Relaxed structures from a DFT study of these cases:
- Mg on In's site with added H near the interface of amorphous HfO2 on amorphous In3GaZn2O8
- Mg on In's site near the interface of amorphous HfO2 on amorphous In3GaZn2O8

They can include metastable forms and reference structures, such as a clean host or a free molecule. Learned potentials proposed many of the starting structures, and made any amorphous part.

A periodic cell (Ga10HHf40In29MgO160Zn20), relaxed in r2SCAN:
261
Lattice="11 0 0 0 11 0 0 0 26.6804" pbc="T T T"
O 4.343 5.748 0.331
In 1.717 9.255 0.254
O 5.054 0.012 0.506
Ga 0.836 4.078 0.747
O 3.467 8.269 0.721
In 9.627 1.836 0.947
O 10.504 5.39 0.915
Zn 5.036 1.866 1.108
O 0.403 7.782 1.122
O 7.01 5.317 1.422
Zn 6.9 7.404 1.425
O 7.408 9.657 1.471
O 8.85 7.341 1.594
In 9.601 9.392 1.781
O 0.584 2.609 1.918
O 0.687 10.216 1.887
In 1.879 0.953 2.001
O 1.941 5.048 1.98
In 4.845 9.518 1.958
In 3.645 6.516 2.108
Zn 7.216 0.437 2.249
In 8.876 5.254 2.349
Zn 5.896 4.128 2.4
Ga 0.721 6.445 2.4
O 9.233 0.407 2.454
O 3.573 2.136 2.474
O 6.458 2.307 2.45
O 9.156 3.2 2.787
O 5.371 7.615 2.752
O 3.106 10.4 2.947
Zn 3.025 3.801 3.293
O 2.099 7.336 3.294
O 4.601 5.021 3.454
O 5.768 10.746 3.498
O 10.496 5.916 3.663
In 1.496 9.242 3.679
Zn 4.189 0.809 3.933
O 10.235 9.095 3.883
Zn 7.706 2.478 3.952
In 10.995 3.373 4.008
O 0.697 1.264 4.267
O 7.881 5.596 4.271
In 9.928 0.142 4.494
In 5.764 6.562 4.647
In 9.21 7.374 4.637
O 1.858 3.947 4.79
O 7.258 8.091 4.828
O 7.989 0.732 4.876
In 6.611 9.95 5.26
O 3.527 1.255 5.619
O 3.821 6.873 5.649
O 7.045 3.115 5.695
O 9.805 3.685 5.683
O 1.772 9.289 5.74
Ga 8.092 4.649 5.907
In 1.558 1.053 6.241
In 2.605 5.244 6.231
O 4.679 9.657 6.155
O 6.315 5.526 6.4
Ga 3.288 8.443 6.444
O 10.609 0.034 6.506
O 9.886 7.814 6.538
In 7.653 1.409 6.908
Zn 5.478 3.55 6.883
Zn 0.219 9.142 6.938
Ga 4.295 0.256 7.092
O 7.551 10.326 7.085
O 5.592 1.529 7.376
O 3.854 4.279 7.532
O 1.035 5.525 7.513
O 8.76 5.213 7.583
In 10.624 3.96 7.678
O 0.836 2.218 7.908
O 2.664 0.239 7.95
Ga 9.123 6.991 7.957
Zn 6.181 6.282 8.077
O 9.025 2.303 8.15
O 2.881 8.082 8.223
H 4.679 9.179 8.539
In 10.321 0.578 8.572
O 7.538 7.602 8.713
O 0.444 9.725 8.801
O 4.943 10.066 8.834
O 6.242 3.779 8.924
Zn 1.508 6.715 9.02
In 7.114 9.762 9.029
Zn 2.133 1.863 9.327
O 10.398 7.019 9.29
Zn 5.635 1.795 9.368
In 4.258 4.494 9.609
In 2.481 9.716 9.569
O 7.169 0.84 9.702
In 8.123 3.592 9.686
O 10.152 4.277 9.811
O 5.326 6.405 9.757
O 9.097 10.035 9.764
O 3.951 2.418 9.861
O 2.718 5.78 10.309
Ga 10.477 8.804 10.266
O 10.446 1.205 10.533
O 1.251 8.074 10.697
O 2.285 0.426 10.758
Ga 9.85 5.962 10.81
In 7.01 7.114 10.956
Mg 3.956 7.202 10.958
O 6.533 9.134 11.029
O 8.045 5.313 11.132
In 8.521 0.596 11.248
O 1.677 2.984 11.183
O 9.142 7.702 11.353
O 3.618 9.069 11.383
In 10.634 3.043 11.594
O 8.472 2.73 11.65
Ga 5.125 10.027 11.782
Zn 0.748 0.388 11.896
In 3.536 1.898 11.905
O 4.087 4.058 12.054
In 2.07 4.831 12.086
O 10.807 9.708 12.14
O 5.378 0.833 12.226
O 10.896 5.265 12.187
O 5.339 6.789 12.47
In 1.361 8.324 12.778
Zn 8.111 4.223 12.88
O 7.998 10.688 13.013
In 9.143 8.823 13.144
O 10.78 1.538 13.173
Ga 5.024 5.115 13.197
O 2.345 6.511 13.391
O 2.592 0.985 13.567
O 5.181 9.8 13.712
O 6.445 4.124 13.753
O 1.249 3.909 13.941
O 10.699 7.534 13.912
Zn 5.839 7.947 14.009
O 7.709 7.709 14.066
Hf 6.362 0.404 14.238
O 9.27 4.601 14.384
Hf 0.066 5.624 14.382
Zn 3.347 10.383 14.385
Zn 9.796 0.73 14.731
Hf 1.191 2.05 14.689
O 2.256 8.771 14.685
O 4.353 5.307 14.944
O 5.22 1.94 15.063
O 8.081 0.424 15.397
Hf 3.118 6.956 15.359
O 0.486 10.937 15.384
Zn 8.33 6.734 15.553
O 10.451 2.424 15.703
Hf 5.845 3.914 15.728
O 4.884 7.954 15.691
O 1.525 5.84 15.932
O 2.477 2.409 16.222
O 5.838 10.764 16.168
O 7.51 2.811 16.344
O 10.029 5.973 16.251
O 3.107 10.752 16.319
Hf 9.273 3.893 16.409
O 6.979 5.46 16.355
Hf 1.362 9.739 16.68
Hf 4.346 1.247 16.836
O 7.641 7.95 17.041
Hf 5.806 8.935 17.202
Hf 7.794 0.938 17.326
O 4.708 3.417 17.317
O 2.493 7.843 17.306
O 10.795 8.305 17.382
O 0.117 4.117 17.615
Hf 0.644 6.44 17.695
O 9.483 10.697 17.658
Hf 1.993 3.333 17.91
O 8.622 4.654 18.204
O 5.944 1.288 18.305
O 9.221 2.078 18.278
Hf 7.082 6.027 18.332
Hf 9.033 8.822 18.334
O 5.304 7.391 18.429
O 4.493 9.901 18.531
O 7.223 10.04 18.516
O 1.286 10.674 18.481
O 3.362 1.916 18.67
O 2.187 5.176 18.748
O 0.887 2.136 19.124
Hf 10.477 0.566 19.241
O 5.979 4.834 19.341
Hf 5.24 3.018 19.432
Hf 10.034 3.68 19.44
Hf 3.592 8.15 19.359
O 10.671 5.874 19.518
O 8.344 7.195 19.484
O 1.471 7.714 19.739
O 10.003 9.493 20.001
Hf 5.901 10.708 20.036
Hf 2.501 0.679 20.076
O 6.821 2.448 20.501
O 4.514 1.044 20.718
O 9.821 1.942 20.721
O 8.701 4.511 20.732
Hf 1.52 5.777 20.658
O 3.615 6.597 20.669
O 2.719 9.707 20.725
O 5.096 9.05 20.92
O 0.641 0.185 21.008
O 0.477 3.994 21.046
O 4.286 3.699 21.135
Hf 9.289 6.354 21.143
Hf 0.703 9.078 21.191
O 7.341 10.675 21.38
O 2.299 1.931 21.706
O 0.096 6.982 21.893
Hf 7.482 3.485 21.996
Hf 0.318 2.144 22.085
O 8.023 7.62 22.088
Hf 4.395 5.496 22.216
O 6.408 5.207 22.385
O 2.256 5.633 22.548
Hf 4.146 2.152 22.644
Hf 3.907 9.135 22.584
Hf 8.206 9.534 22.658
O 1.961 8.563 22.817
O 10.221 9.404 22.793
O 4.192 0.035 23.108
O 8.855 5.373 23.087
O 6.185 2.36 23.254
O 8.894 2.615 23.278
O 4.803 7.37 23.28
O 4.036 4.054 23.625
O 0.609 0.671 23.725
O 0.434 3.249 23.818
Hf 7.254 6.594 23.803
Hf 1.347 6.871 23.83
O 8.615 10.923 24.248
O 7.272 8.655 24.26
Hf 9.723 4.204 24.54
O 3.21 1.838 24.552
Hf 7.524 1.704 24.678
Hf 10.506 10.25 24.687
O 6.13 0.19 24.918
O 10.928 5.908 24.909
O 3.737 9.202 24.856
O 5.753 5.789 24.999
O 2.798 6.306 25.058
O 0.581 8.504 25.236
Hf 4.122 0.122 25.257
Hf 1.176 1.892 25.272
O 8.045 3.508 25.496
O 8.396 6.271 25.497
Hf 3.862 4.317 25.598
Hf 4.483 7.384 25.59
Hf 7.277 9.892 26.072
O 10.839 0.567 26.196
O 10.6 3.125 26.201
O 9.284 9.146 26.214
O 2.172 3.507 26.285
Zn 6.765 4.692 26.301
O 5.281 3.153 26.381
Hf 10.025 7.109 26.357
O 2.382 0.319 26.511
O 6.04 8.29 26.55
O 7.931 0.959 26.635

A periodic cell (Ga10HHf40In29MgO160Zn20, charge +1, net moment 1 μB), relaxed in r2SCAN:
261
Lattice="11 0 0 0 11 0 0 0 26.6804" pbc="T T T"
O 4.34 5.75 0.329
In 1.714 9.256 0.27
O 5.061 0.011 0.514
Ga 0.831 4.084 0.743
O 3.468 8.269 0.726
O 10.498 5.393 0.91
In 9.626 1.834 0.954
Zn 5.051 1.877 1.086
O 0.392 7.79 1.129
O 7.002 5.3 1.42
Zn 6.896 7.388 1.421
O 7.409 9.66 1.476
O 8.843 7.343 1.59
In 9.606 9.389 1.794
O 0.574 2.613 1.913
O 0.692 10.218 1.91
In 1.874 0.957 1.991
O 1.935 5.057 1.977
In 4.854 9.512 1.964
In 3.65 6.512 2.113
Zn 7.208 0.424 2.265
In 8.875 5.258 2.341
O 3.562 2.161 2.43
Zn 5.912 4.121 2.439
Ga 0.722 6.455 2.405
O 9.223 0.407 2.475
O 6.423 2.279 2.496
O 9.138 3.196 2.783
O 5.381 7.612 2.76
O 3.118 10.412 2.947
Zn 3.016 3.807 3.294
O 2.103 7.339 3.299
O 4.594 5.021 3.462
O 5.776 10.72 3.537
O 10.496 5.919 3.666
In 1.526 9.247 3.711
Zn 4.229 0.859 3.846
O 10.254 9.088 3.894
Zn 7.725 2.43 3.965
In 10.984 3.392 3.995
O 7.877 5.617 4.241
O 0.683 1.285 4.271
In 9.937 0.132 4.504
In 5.759 6.57 4.662
In 9.222 7.375 4.661
O 1.843 3.969 4.786
O 7.998 0.689 4.944
O 7.266 8.086 4.899
In 6.632 9.946 5.311
O 3.491 1.354 5.506
O 7.043 3.087 5.687
O 9.796 3.689 5.667
O 3.828 6.92 5.662
O 1.841 9.296 5.777
Ga 8.081 4.643 5.852
In 1.532 1.132 6.236
In 2.577 5.294 6.211
O 4.744 9.729 6.326
O 6.289 5.478 6.362
O 10.638 0.034 6.513
Ga 3.364 8.481 6.517
O 9.889 7.911 6.551
Ga 4.254 0.423 6.92
Zn 5.46 3.591 6.851
In 7.626 1.425 6.958
Zn 0.29 9.166 6.968
O 7.453 10.353 7.205
O 5.562 1.595 7.432
O 3.791 4.24 7.485
O 8.754 5.302 7.487
O 1.026 5.532 7.533
In 10.573 3.978 7.687
O 2.73 0.27 7.918
O 0.839 2.237 7.929
Ga 9.154 7.04 7.949
O 9.059 2.332 8.101
Zn 6.48 6.007 8.169
O 2.987 8.034 8.282
In 10.318 0.574 8.56
O 7.542 7.546 8.794
O 0.511 9.75 8.84
O 6.262 4.169 8.926
Zn 1.521 6.699 9.056
H 4.499 7.246 9.068
In 7.024 9.691 9.094
Zn 2.15 1.857 9.326
O 10.406 6.997 9.289
Zn 5.401 1.292 9.436
In 4.203 4.476 9.534
O 5.088 6.689 9.64
In 2.659 9.707 9.576
O 4.974 10.356 9.597
O 7.271 1.204 9.714
O 9.062 10.026 9.725
In 7.985 3.357 9.764
O 10.021 4.238 9.806
O 3.973 2.438 9.866
Ga 10.518 8.789 10.239
O 2.711 5.708 10.338
O 10.427 1.188 10.525
O 2.334 0.416 10.749
O 1.286 8.03 10.67
Ga 9.802 5.906 10.787
In 7.042 7.133 11.019
In 8.513 0.545 11.248
O 1.664 2.94 11.204
O 7.981 5.29 11.175
O 6.699 9.154 11.2
Mg 3.776 7.111 11.346
O 9.188 7.668 11.34
In 10.61 3.035 11.564
O 3.563 9.03 11.584
Ga 5.107 10.069 11.568
Zn 0.76 0.38 11.815
O 8.495 2.688 11.764
In 3.58 1.906 11.907
O 4.076 4.037 12.111
In 2.052 4.775 12.125
O 10.837 9.697 12.111
O 5.434 0.853 12.231
O 10.87 5.215 12.188
O 5.43 6.721 12.461
In 1.406 8.335 12.738
Zn 8.069 4.204 12.902
In 9.19 8.772 13.116
O 8.178 10.729 13.103
O 10.822 1.527 13.154
Ga 5.026 5.086 13.243
O 2.629 6.588 13.209
O 2.653 0.969 13.569
O 5.235 9.831 13.678
O 6.431 4.089 13.818
O 10.758 7.463 13.858
O 1.244 3.888 13.977
O 7.733 7.688 14.039
Zn 5.866 8.003 13.951
Hf 6.343 0.435 14.218
Zn 3.419 10.314 14.338
O 9.263 4.449 14.425
Hf 10.993 5.55 14.393
Zn 9.708 0.637 14.528
Hf 1.25 1.952 14.639
O 2.212 8.784 14.674
O 4.35 5.319 14.985
O 5.188 1.947 15.094
Hf 3.125 6.99 15.325
O 0.439 0.028 15.404
O 8.049 0.497 15.413
O 10.328 2.456 15.582
Zn 8.297 6.79 15.581
O 4.889 7.977 15.648
Hf 5.794 3.908 15.776
O 1.491 5.901 15.848
O 2.416 2.365 16.228
O 9.971 5.978 16.238
O 5.824 10.775 16.167
O 3.091 10.733 16.269
O 7.427 2.821 16.438
O 7.043 5.415 16.373
Hf 9.149 3.945 16.512
Hf 1.351 9.747 16.67
Hf 4.32 1.213 16.853
O 7.616 7.965 17.045
Hf 5.782 8.958 17.188
Hf 7.773 0.942 17.329
O 4.595 3.432 17.332
O 2.467 7.863 17.268
O 10.775 8.319 17.365
O 0.12 4.113 17.552
Hf 0.65 6.456 17.662
O 9.458 10.713 17.677
Hf 2.026 3.346 17.9
O 9.293 2.139 18.152
O 5.92 1.288 18.312
O 8.616 4.703 18.281
Hf 7.046 6.07 18.347
Hf 9.021 8.835 18.349
O 5.285 7.403 18.412
O 4.469 9.923 18.511
O 7.201 10.04 18.513
O 1.287 10.688 18.459
O 3.351 1.893 18.672
O 2.171 5.213 18.708
O 0.899 2.164 19.112
Hf 10.496 0.587 19.216
O 5.957 4.834 19.309
Hf 5.223 3.015 19.441
Hf 10.079 3.705 19.443
Hf 3.588 8.171 19.381
O 10.681 5.886 19.495
O 8.324 7.211 19.494
O 1.479 7.739 19.73
O 10.009 9.502 19.993
Hf 5.888 10.711 20.038
Hf 2.499 0.695 20.099
O 6.83 2.467 20.48
Hf 1.525 5.799 20.646
O 4.512 1.056 20.727
O 9.818 1.958 20.667
O 3.615 6.592 20.655
O 2.706 9.726 20.733
O 8.744 4.504 20.759
O 5.067 9.047 20.898
O 0.626 0.202 20.997
O 0.497 4.001 21.035
O 4.279 3.704 21.134
Hf 9.286 6.363 21.149
Hf 0.694 9.09 21.198
O 7.323 10.671 21.38
O 2.286 1.936 21.723
O 0.096 6.993 21.874
Hf 7.483 3.493 21.99
Hf 0.297 2.148 22.088
O 8.021 7.629 22.091
Hf 4.392 5.506 22.223
O 6.408 5.215 22.372
O 2.253 5.65 22.539
Hf 3.899 9.142 22.598
Hf 4.144 2.16 22.656
Hf 8.201 9.542 22.666
O 1.957 8.572 22.82
O 10.218 9.41 22.792
O 4.191 0.041 23.112
O 8.854 5.391 23.092
O 6.189 2.362 23.241
O 8.91 2.616 23.255
O 4.8 7.377 23.27
O 4.032 4.061 23.624
O 0.594 0.681 23.721
O 0.441 3.259 23.81
Hf 7.252 6.601 23.807
Hf 1.346 6.876 23.837
O 8.616 10.93 24.248
O 7.266 8.663 24.263
Hf 9.729 4.209 24.534
O 3.211 1.841 24.558
Hf 7.526 1.707 24.672
Hf 10.504 10.252 24.695
O 6.13 0.2 24.922
O 10.924 5.914 24.907
O 3.742 9.205 24.854
O 5.747 5.795 24.994
O 2.798 6.311 25.054
O 0.581 8.508 25.241
Hf 4.123 0.125 25.264
Hf 1.173 1.897 25.27
O 8.04 3.519 25.467
O 8.388 6.284 25.502
Hf 3.86 4.319 25.6
Hf 4.482 7.388 25.598
Hf 7.276 9.899 26.081
O 10.845 0.568 26.202
O 10.595 3.126 26.194
O 9.283 9.156 26.217
O 2.167 3.513 26.282
Zn 6.763 4.691 26.296
O 5.289 3.152 26.358
Hf 10.019 7.114 26.358
O 2.382 0.316 26.512
O 7.931 0.972 26.635
O 6.04 8.293 26.555

A periodic cell (Ga10HHf40In29MgO160Zn20, charge +2), relaxed in r2SCAN:
261
Lattice="11 0 0 0 11 0 0 0 26.6804" pbc="T T T"
O 7.907 0.943 0.008
O 4.341 5.743 0.331
In 1.708 9.252 0.263
O 5.044 0.027 0.533
Ga 0.836 4.084 0.746
O 3.46 8.265 0.728
O 10.497 5.394 0.918
In 9.634 1.833 0.957
Zn 5.009 1.898 1.081
O 0.375 7.798 1.139
O 6.999 5.323 1.426
Zn 6.901 7.411 1.439
O 7.409 9.628 1.476
O 8.839 7.343 1.613
In 9.622 9.387 1.789
O 0.568 2.617 1.925
O 0.695 10.223 1.914
In 1.873 0.961 1.988
O 1.93 5.058 1.985
In 4.827 9.513 1.961
Zn 7.183 0.447 2.135
In 3.645 6.513 2.108
In 8.871 5.252 2.348
O 3.551 2.17 2.438
Zn 5.901 4.133 2.419
Ga 0.715 6.457 2.41
O 9.194 0.399 2.471
O 6.411 2.289 2.493
O 9.125 3.192 2.803
O 5.375 7.62 2.763
O 3.116 10.421 2.963
Zn 3.009 3.815 3.304
O 2.099 7.341 3.302
O 4.594 5.024 3.467
O 5.794 10.74 3.496
O 10.488 5.92 3.671
In 1.521 9.249 3.714
Zn 4.239 0.866 3.843
O 10.249 9.098 3.897
Zn 7.694 2.406 3.967
In 10.981 3.396 3.997
O 0.67 1.29 4.272
O 7.869 5.622 4.257
In 9.925 0.138 4.505
In 5.755 6.572 4.66
In 9.214 7.386 4.658
O 1.839 3.976 4.801
O 7.255 8.087 4.921
O 7.991 0.701 4.967
In 6.626 9.962 5.289
O 3.498 1.378 5.5
O 7.057 3.092 5.715
O 9.81 3.704 5.683
O 3.834 6.934 5.664
O 1.835 9.314 5.777
Ga 8.102 4.645 5.856
In 1.532 1.145 6.226
In 2.593 5.306 6.206
O 4.732 9.757 6.3
O 6.27 5.466 6.377
O 10.632 0.054 6.522
O 9.891 7.918 6.547
Ga 3.361 8.5 6.509
Ga 4.258 0.448 6.916
Zn 5.483 3.607 6.864
In 7.638 1.419 6.99
Zn 0.282 9.185 6.966
O 7.417 10.357 7.206
O 5.559 1.629 7.443
O 3.811 4.25 7.489
O 8.749 5.32 7.49
O 1.051 5.542 7.547
In 10.58 3.991 7.7
O 2.73 0.292 7.91
O 0.854 2.258 7.926
Ga 9.145 7.062 7.947
O 9.076 2.341 8.118
Zn 6.479 6.024 8.187
O 2.977 8.043 8.271
In 10.348 0.596 8.579
O 7.542 7.562 8.803
O 0.519 9.761 8.84
O 6.262 4.176 8.922
Zn 1.502 6.716 9.068
H 4.478 7.234 9.06
In 7.023 9.711 9.106
Zn 2.154 1.864 9.322
O 10.406 7.02 9.281
Zn 5.404 1.308 9.46
In 4.207 4.487 9.555
O 5.076 6.687 9.633
In 2.667 9.718 9.557
O 4.96 10.376 9.593
O 7.277 1.218 9.711
O 9.067 10.06 9.726
In 7.991 3.387 9.761
O 10.033 4.262 9.804
O 3.966 2.446 9.872
Ga 10.518 8.826 10.247
O 2.69 5.721 10.328
O 10.472 1.201 10.555
O 2.324 0.427 10.723
O 1.273 8.017 10.662
Ga 9.81 5.939 10.785
In 7.063 7.167 11.053
O 1.662 2.946 11.216
O 7.992 5.322 11.156
O 6.677 9.177 11.189
In 8.536 0.582 11.256
Mg 3.788 7.113 11.348
O 9.206 7.713 11.348
In 10.608 3.068 11.578
O 3.537 9.035 11.56
Ga 5.082 10.083 11.574
O 8.498 2.722 11.753
Zn 0.831 0.449 11.909
In 3.576 1.935 11.929
O 4.078 4.072 12.074
In 2.047 4.795 12.132
O 10.896 9.731 12.093
O 5.405 0.865 12.225
O 10.875 5.249 12.175
O 5.441 6.735 12.462
In 1.442 8.356 12.74
Zn 8.06 4.245 12.892
In 9.225 8.82 13.14
O 8.158 10.74 13.086
O 10.766 1.519 13.159
Ga 5.026 5.098 13.24
O 2.647 6.598 13.192
O 2.516 0.944 13.495
O 5.199 9.838 13.662
O 6.414 4.064 13.786
O 10.781 7.511 13.857
O 1.207 3.907 13.96
O 7.751 7.711 14.018
Zn 5.882 8.025 13.955
Hf 6.339 0.416 14.226
Zn 3.375 10.36 14.332
O 9.203 4.608 14.404
Hf 10.987 5.598 14.387
Zn 9.705 0.697 14.63
Hf 1.162 2.001 14.71
O 2.247 8.772 14.678
O 4.342 5.298 14.973
O 5.177 1.924 15.071
Hf 3.146 6.988 15.336
O 8.039 0.408 15.433
O 0.441 10.958 15.371
Zn 8.285 6.735 15.543
O 10.357 2.412 15.616
O 4.917 7.959 15.646
Hf 5.809 3.893 15.76
O 1.497 5.91 15.836
O 2.435 2.383 16.212
O 5.802 10.752 16.157
O 9.994 5.972 16.256
O 3.078 10.75 16.263
O 7.466 2.798 16.38
Hf 9.213 3.895 16.432
O 6.99 5.427 16.359
Hf 1.345 9.739 16.661
Hf 4.331 1.203 16.847
O 7.637 7.943 17.03
Hf 5.805 8.936 17.189
Hf 7.787 0.93 17.346
O 4.639 3.4 17.328
O 2.501 7.843 17.28
O 10.797 8.305 17.363
O 0.129 4.089 17.552
Hf 0.657 6.441 17.657
O 9.477 10.695 17.673
Hf 2.02 3.323 17.909
O 9.248 2.096 18.235
O 8.625 4.66 18.227
O 5.935 1.27 18.312
Hf 7.061 6.045 18.328
Hf 9.036 8.815 18.33
O 5.302 7.381 18.41
O 4.48 9.9 18.509
O 7.215 10.024 18.506
O 1.287 10.675 18.462
O 3.354 1.875 18.666
O 2.175 5.185 18.708
O 0.891 2.143 19.12
Hf 10.488 0.563 19.236
O 5.987 4.805 19.311
Hf 5.229 2.991 19.439
Hf 10.068 3.679 19.434
Hf 3.587 8.147 19.355
O 10.677 5.864 19.485
O 8.337 7.19 19.479
O 1.474 7.714 19.723
O 10.009 9.48 19.994
Hf 5.895 10.688 20.035
Hf 2.503 0.665 20.086
O 6.827 2.446 20.497
Hf 1.524 5.779 20.641
O 3.615 6.574 20.643
O 4.52 1.036 20.72
O 9.827 1.944 20.705
O 8.725 4.493 20.734
O 2.715 9.697 20.723
O 5.081 9.033 20.904
O 0.638 0.179 21.003
O 0.495 3.991 21.034
O 4.282 3.689 21.128
Hf 9.287 6.347 21.132
Hf 0.698 9.069 21.19
O 7.338 10.661 21.373
O 2.3 1.919 21.712
O 0.094 6.977 21.871
Hf 7.492 3.481 21.996
Hf 0.321 2.139 22.083
O 8.029 7.614 22.089
Hf 4.39 5.491 22.21
O 6.407 5.199 22.373
O 2.256 5.636 22.536
Hf 4.147 2.145 22.649
Hf 3.902 9.129 22.587
Hf 8.204 9.529 22.66
O 1.957 8.558 22.819
O 10.216 9.405 22.796
O 4.194 0.028 23.114
O 8.848 5.359 23.085
O 6.19 2.354 23.258
O 8.887 2.604 23.29
O 4.796 7.362 23.271
O 4.033 4.049 23.619
O 0.602 0.668 23.728
O 0.433 3.246 23.815
Hf 7.251 6.582 23.793
Hf 1.347 6.863 23.826
O 7.262 8.645 24.258
O 8.601 10.913 24.273
Hf 9.724 4.194 24.542
O 3.211 1.833 24.559
Hf 7.51 1.707 24.69
Hf 10.505 10.246 24.69
O 6.126 0.184 24.937
O 10.924 5.903 24.905
O 3.738 9.194 24.858
O 5.751 5.788 24.994
O 2.799 6.298 25.055
O 0.578 8.496 25.243
Hf 4.118 0.115 25.262
Hf 1.174 1.892 25.272
O 8.054 3.494 25.52
O 8.391 6.268 25.498
Hf 3.861 4.313 25.592
Hf 4.48 7.377 25.587
Hf 7.284 9.867 26.049
O 10.833 0.566 26.206
O 10.605 3.125 26.205
O 9.285 9.139 26.222
O 2.175 3.502 26.293
Zn 6.772 4.702 26.298
Hf 10.025 7.101 26.349
O 5.3 3.154 26.355
O 2.375 0.309 26.515
O 6.038 8.29 26.56
